Relaxed crystal structures

K3Sr2IrO6 (C2/m), relaxed in r2SCAN:
{"group": "C2/m", "cell": {"a": 6.052, "b": 10.486, "c": 6.413, "beta": 108.26}, "sites": [["K", "2a", 0, 0, 0], ["K", "4g", 0, 0.3351, 0], ["Sr", "4h", 0, 0.1687, 0.5], ["Ir", "2d", 0, 0.5, 0.5], ["O", "4i", 0.2947, 0, 0.6834], ["O", "8j", 0.2054, 0.3597, 0.6929]]}

KLa2OsO6 (P21/c), relaxed in r2SCAN:
{"group": "P2_1/n", "cell": {"a": 5.711, "b": 6.254, "c": 8.395, "beta": 88.28}, "sites": [["Os", "2b", 0.5, 0, 0], ["K", "2c", 0.5, 0, 0.5], ["La", "4e", 0.9823, 0.0533, 0.234], ["O", "4e", 0.1338, 0.4047, 0.2919], ["O", "4e", 0.6423, 0.254, 0.1019], ["O", "4e", 0.2072, 0.1531, 0.9634]]}

K2OsNbO6 (P63mc), relaxed in r2SCAN:
{"group": "P6_3mc", "cell": {"a": 5.787, "c": 9.61}, "sites": [["K", "2a", 0, 0, 0], ["K", "2b", "1/3", "2/3", 0.2233], ["Os", "2b", "1/3", "2/3", 0.5809], ["Nb", "2b", "1/3", "2/3", 0.8671], ["O", "6c", 0.5009, 0.4991, -0.0361], ["O", "6c", 0.1878, 0.8122, 0.7104]]}

K2CuIO6 (Fm-3m), relaxed in r2SCAN:
{"group": "Fm-3m", "cell": {"a": 7.887}, "sites": [["Cu", "4a", 0, 0, 0], ["I", "4b", 0.5, 0.5, 0.5], ["K", "8c", 0.25, 0.25, 0.25], ["O", "24e", 0.2603, 0, 0]]}

K2CrReO6 (Fm-3m), relaxed in r2SCAN:
{"group": "Fm-3m", "cell": {"a": 7.728}, "sites": [["Cr", "4a", 0, 0, 0], ["Re", "4b", 0.5, 0.5, 0.5], ["K", "8c", 0.25, 0.25, 0.25], ["O", "24e", 0.2565, 0, 0]]}

K2CrTcO6 (Fm-3m), relaxed in r2SCAN:
{"group": "Fm-3m", "cell": {"a": 7.689}, "sites": [["Cr", "4a", 0, 0, 0], ["Tc", "4b", 0.5, 0.5, 0.5], ["K", "8c", 0.25, 0.25, 0.25], ["O", "24e", 0.2543, 0, 0]]}
